Relaxed surfaces of Ta3Ga (Cmcm)

Miller indices refer to the conventional cell with roughly a = 3.2 Å, b = 10.8 Å, c = 7.9 Å. A slab's termination, or an adsorbate's site, needn't be the most stable one. Unless it was free, the lattice is the bulk crystal's, which may come from another functional.

A (150) slab (18 Ga and 54 Ta atoms), relaxed in r2SCAN:
72
Lattice="8.2116 0 0 0 9.9228 0 0 0 29.3866" pbc="T T F"
Ga 2.053 9.834 7.651
Ta 6.159 5.765 7.811
Ga 6.159 1.211 7.962
Ta 0.398 7.755 8.005
Ta 3.707 7.755 8.005
Ta 4.592 3.483 8.151
Ta 7.726 3.483 8.151
Ga 2.053 2.523 8.548
Ta 2.053 5.24 8.488
Ta 0.153 0.71 9.31
Ta 3.953 0.71 9.31
Ta 6.159 8.545 9.253
Ta 4.445 6.042 9.935
Ta 7.872 6.042 9.935
Ga 6.159 4.043 10.12
Ta 2.053 8.068 10.056
Ta 0.5 3.391 10.802
Ta 3.605 3.391 10.802
Ta 6.159 1.486 10.939
Ga 2.053 5.513 11.106
Ta 2.053 1.048 11.53
Ta 4.438 8.914 11.461
Ta 7.879 8.914 11.461
Ga 6.159 6.915 11.694
Ta 6.159 4.355 12.72
Ga 2.053 8.428 12.695
Ta 0.31 6.408 12.844
Ta 3.796 6.408 12.844
Ta 4.51 1.984 13.248
Ta 7.807 1.984 13.248
Ga 6.159 9.838 13.268
Ta 2.053 3.895 13.379
Ga 2.053 1.374 14.262
Ta 6.159 7.31 14.349
Ta 0.316 9.339 14.401
Ta 3.79 9.339 14.401
Ta 4.422 4.828 14.986
Ta 7.895 4.828 14.986
Ta 2.053 6.857 15.038
Ga 6.159 2.869 15.125
Ta 6.159 0.349 16.008
Ta 0.404 2.26 16.138
Ta 3.701 2.26 16.138
Ga 2.053 4.329 16.119
Ta 4.416 7.759 16.543
Ta 7.902 7.759 16.543
Ga 6.159 5.739 16.691
Ta 2.053 9.811 16.667
Ga 2.053 7.252 17.692
Ta 6.159 3.196 17.856
Ta 0.333 5.252 17.926
Ta 3.773 5.252 17.926
Ga 6.159 8.654 18.28
Ta 2.053 2.758 18.447
Ta 4.606 0.853 18.585
Ta 7.711 0.853 18.585
Ga 2.053 0.201 19.266
Ta 6.159 6.098 19.331
Ta 0.339 8.124 19.452
Ta 3.766 8.124 19.452
Ta 4.259 3.533 20.077
Ta 8.059 3.533 20.077
Ta 2.053 5.622 20.133
Ga 6.159 1.721 20.839
Ta 6.159 8.926 20.898
Ta 0.486 0.761 21.236
Ta 3.62 0.761 21.236
Ga 2.053 3.033 21.424
Ta 4.504 6.412 21.382
Ta 7.813 6.412 21.382
Ta 2.053 8.402 21.575
Ga 6.159 4.332 21.735
